Relaxed surfaces of Sc2LiS3 (P-3m1)

Miller indices refer to the conventional cell with roughly a = 3.7 Å, c = 9.1 Å. A slab's termination, or an adsorbate's site, needn't be the most stable one. Unless it was free, the lattice is the bulk crystal's, which may come from another functional.

A (0001) slab (4 Li, 12 S and 8 Sc atoms), relaxed in r2SCAN:
24
Lattice="3.6758 0 0 0 6.3667 0 0 0 33.1531" pbc="T T F"
Li 0 6.346 8.051
S 1.838 1.058 9.002
S 0 4.246 9.038
Sc 0 2.154 10.462
Sc 1.838 5.271 10.466
S 0 0.01 12.011
S 1.838 3.175 12.016
Sc 0 4.243 13.549
Sc 1.838 1.066 13.572
S 0 2.123 15.002
S 1.838 5.305 14.998
Li 1.838 3.202 16.582
Li 0 6.348 16.571
S 1.838 1.06 18.151
S 0 4.245 18.155
Sc 0 2.117 19.581
Sc 1.838 5.307 19.604
S 0 0.009 21.137
S 1.838 3.174 21.142
Sc 1.838 1.03 22.691
Sc 0 4.279 22.687
S 1.838 5.304 24.115
S 0 2.125 24.152
Li 1.838 3.204 25.103

A (0001) slab (2 Li, 6 S and 4 Sc atoms), relaxed in r2SCAN with the first 6 atoms held:
12
Lattice="3.6758 0 0 -1.8379 3.1833 0 0 0 31.5761" pbc="T T F"
S 0 0 12.013
Sc 1.838 1.061 13.56
S 0 2.122 15
Li 0 0 16.577
S 1.838 1.061 18.154
Sc 0 2.122 19.593
Li 0 0 8.033
S 1.838 1.061 8.95
Sc 0 2.122 10.549
S 0 0 21.164
Sc 1.838 1.061 22.883
S 0 2.122 24.133

A (10-12) slab (5 Li, 15 S and 10 Sc atoms), relaxed in r2SCAN:
30
Lattice="3.6758 0 0 0 11.1278 0 0 0 25.4074" pbc="T T F"
S 1.838 5.514 7.349
S 1.838 1.95 7.388
S 1.838 9.457 7.433
Li 0 7.365 7.61
Sc 0 0.075 7.675
Sc 0 3.846 7.672
Li 1.838 5.688 10.016
Sc 1.838 9.385 10.03
Sc 1.838 1.929 10.104
S 0 3.76 10.114
S 0 7.578 10.106
S 0 0.098 10.152
Sc 0 0.18 12.729
S 1.838 1.948 12.694
Li 0 3.843 12.704
S 1.838 5.737 12.713
Sc 0 7.505 12.679
S 1.838 9.406 12.704
S 0 0.107 15.301
S 0 3.925 15.293
Sc 1.838 5.756 15.304
S 0 7.587 15.255
Li 1.838 1.997 15.391
Sc 1.838 9.428 15.377
Sc 0 3.839 17.736
Sc 0 7.611 17.732
Li 0 0.32 17.797
S 1.838 5.735 18.02
S 1.838 9.356 17.974
S 1.838 2.171 18.058

A (10-13) slab (10 Li, 30 S and 20 Sc atoms), relaxed in r2SCAN:
60
Lattice="7.3516 0 0 1.8379 13.2097 0 0 0 25.8968" pbc="T T F"
Li 7.352 0.536 7.787
S 1.822 2.037 7.801
S 5.53 2.037 7.801
Sc 3.676 3.648 8.4
Sc 7.351 3.691 8.405
S 1.845 5.544 8.482
S 5.507 5.545 8.482
Sc 3.673 7.329 9.138
Sc 7.354 7.323 9.138
S 1.837 9.027 9.128
S 5.515 9.02 9.132
Li 3.716 10.761 9.771
Li 7.312 10.76 9.77
S 1.838 12.762 9.976
S 5.514 12.763 10.029
Sc 1.868 1.344 10.312
Sc 5.484 1.344 10.312
S 3.676 3.144 10.823
S 7.352 3.137 10.823
Sc 1.844 4.961 11.131
Sc 5.508 4.961 11.13
S 3.675 6.747 11.514
S 7.352 6.744 11.514
Li 1.836 8.652 11.746
Li 5.516 8.643 11.756
S 3.674 10.459 12.232
S 7.354 10.459 12.232
Sc 1.838 12.226 12.537
Sc 5.514 12.217 12.515
S 1.838 0.851 12.948
S 5.514 0.851 12.948
Sc 3.676 2.687 13.359
Sc 7.352 2.695 13.381
S 1.84 4.454 13.665
S 5.512 4.454 13.664
Li 7.349 6.269 14.141
Li 3.678 6.26 14.151
S 1.838 8.165 14.383
S 5.513 8.169 14.383
Sc 3.67 9.952 14.766
Sc 7.358 9.951 14.767
S 1.838 11.768 15.073
S 5.514 11.776 15.074
Sc 1.808 0.359 15.585
Sc 5.544 0.359 15.585
S 7.352 2.15 15.868
S 3.676 2.15 15.921
Li 1.798 4.151 16.126
Li 5.553 4.152 16.126
S 3.677 5.885 16.769
S 7.35 5.893 16.765
Sc 1.84 7.584 16.759
Sc 5.511 7.59 16.759
S 3.669 9.368 17.415
S 7.358 9.367 17.414
Sc 5.514 11.222 17.492
Sc 1.838 11.265 17.497
Li 3.676 1.167 18.109
S 3.692 12.875 18.096
S 7.335 12.876 18.096
